Relaxed structures: Pm-3m YbPd(110) on P-31m Ta2N(10-10)

3 cells of YbPd(110) on 2 of Ta2N(10-10), with [1-10] along [0001]; the film is strained by +3.8% and +2.7% in the plane and −3.3% along its normal. The learned potential PET-MAD placed the film on the substrate, for up to three pairs of terminations. DFT then relaxed up to 6 Å on each side of the interface, with the rest of the substrate held and the rest of the film rigid, and the same atoms of each slab alone.

The interface (18 N, 15 Pd, 36 Ta and 15 Yb atoms), relaxed in r2SCAN+rVV10:
84
Lattice="4.9232 0 0 0 10.5583 0 0 0 38.4" pbc="T T F"
N 2.459 2.641 6.946
N 2.459 7.92 6.946
Ta 3.489 0.927 7.1
Ta 1.423 4.347 7.092
Ta 3.489 6.206 7.1
Ta 1.423 9.627 7.092
N 0 0.001 8.405
N 0 5.28 8.405
Ta 1.209 1.736 8.475
Ta 3.714 3.539 8.472
Ta 1.209 7.015 8.475
Ta 3.714 8.819 8.472
Ta 3.705 0.862 10.004
N 2.462 2.643 9.998
Ta 1.208 4.417 10.004
Ta 3.705 6.142 10.004
N 2.462 7.922 9.998
Ta 1.208 9.696 10.004
Ta 1.22 1.767 11.532
Ta 3.703 3.51 11.53
N 2.462 5.278 11.528
Ta 1.22 7.046 11.532
Ta 3.703 8.789 11.53
N 2.462 10.557 11.528
Ta 3.71 0.88 13.053
N 0 2.64 13.053
Ta 1.213 4.399 13.053
Ta 3.71 6.159 13.053
N 0 7.919 13.053
Ta 1.213 9.678 13.053
N 2.465 0 14.57
Ta 1.218 1.773 14.584
Ta 3.712 3.517 14.583
N 2.465 5.28 14.587
Ta 1.213 7.038 14.585
Ta 3.701 8.787 14.578
Ta 3.696 0.872 16.117
N 2.478 2.661 16.099
Ta 1.21 4.413 16.119
Ta 3.701 6.15 16.135
N 2.461 7.924 16.109
Ta 1.202 9.687 16.079
N 4.898 0.009 17.637
Ta 1.201 1.783 17.644
Ta 3.726 3.535 17.66
N 4.903 5.316 17.721
Ta 1.191 7.076 17.666
Ta 3.727 8.802 17.652
Ta 1.413 4.391 19.007
Ta 1.407 9.744 18.955
Ta 3.711 0.978 19.103
N 2.458 2.63 19.139
N 2.445 7.963 19.128
Ta 3.568 6.236 19.158
Pd 4.251 3.695 20.677
Yb 1.434 1.567 21.102
Pd 4.363 9.88 21.118
Yb 1.922 8.192 21.462
Pd 4.425 6.478 21.625
Yb 1.879 4.825 21.883
Yb 4.133 1.201 23.577
Pd 1.72 10.1 23.79
Pd 1.722 2.842 23.925
Yb 4.272 4.68 23.913
Yb 4.25 8.331 23.859
Pd 1.78 6.61 23.989
Yb 1.765 1.231 26.236
Pd 4.227 2.99 26.236
Yb 1.765 4.75 26.236
Pd 4.227 6.51 26.236
Yb 1.765 8.27 26.236
Pd 4.227 10.029 26.236
Yb 4.222 1.23 28.639
Yb 4.222 4.75 28.639
Yb 4.222 8.269 28.639
Pd 1.758 2.992 28.827
Pd 1.758 6.511 28.827
Pd 1.758 10.03 28.827
Pd 4.213 2.991 30.862
Pd 4.213 6.51 30.862
Pd 4.213 10.029 30.862
Yb 1.758 1.231 31.279
Yb 1.758 4.75 31.279
Yb 1.758 8.27 31.279

The strained slab of Pm-3m YbPd(110) alone (15 Pd and 15 Yb atoms), relaxed in r2SCAN+rVV10:
30
Lattice="4.9232 0 0 0 10.5583 0 0 0 24" pbc="T T F"
Yb 1.773 1.266 7.111
Yb 1.773 4.786 7.111
Yb 1.773 8.305 7.111
Pd 4.234 3.026 7.414
Pd 4.234 6.545 7.414
Pd 4.234 10.065 7.414
Pd 1.774 3.026 9.511
Pd 1.774 6.545 9.511
Pd 1.774 10.065 9.511
Yb 4.236 1.266 9.629
Yb 4.236 4.785 9.629
Yb 4.236 8.305 9.629
Yb 1.777 1.266 11.994
Pd 4.238 3.026 11.994
Yb 1.777 4.785 11.994
Pd 4.238 6.545 11.994
Yb 1.777 8.305 11.994
Pd 4.238 10.065 11.994
Yb 4.233 1.265 14.398
Yb 4.233 4.785 14.398
Yb 4.233 8.304 14.398
Pd 1.77 3.027 14.585
Pd 1.77 6.546 14.585
Pd 1.77 10.066 14.585
Pd 4.224 3.026 16.621
Pd 4.224 6.545 16.621
Pd 4.224 10.065 16.621
Yb 1.77 1.266 17.038
Yb 1.77 4.786 17.038
Yb 1.77 8.305 17.038
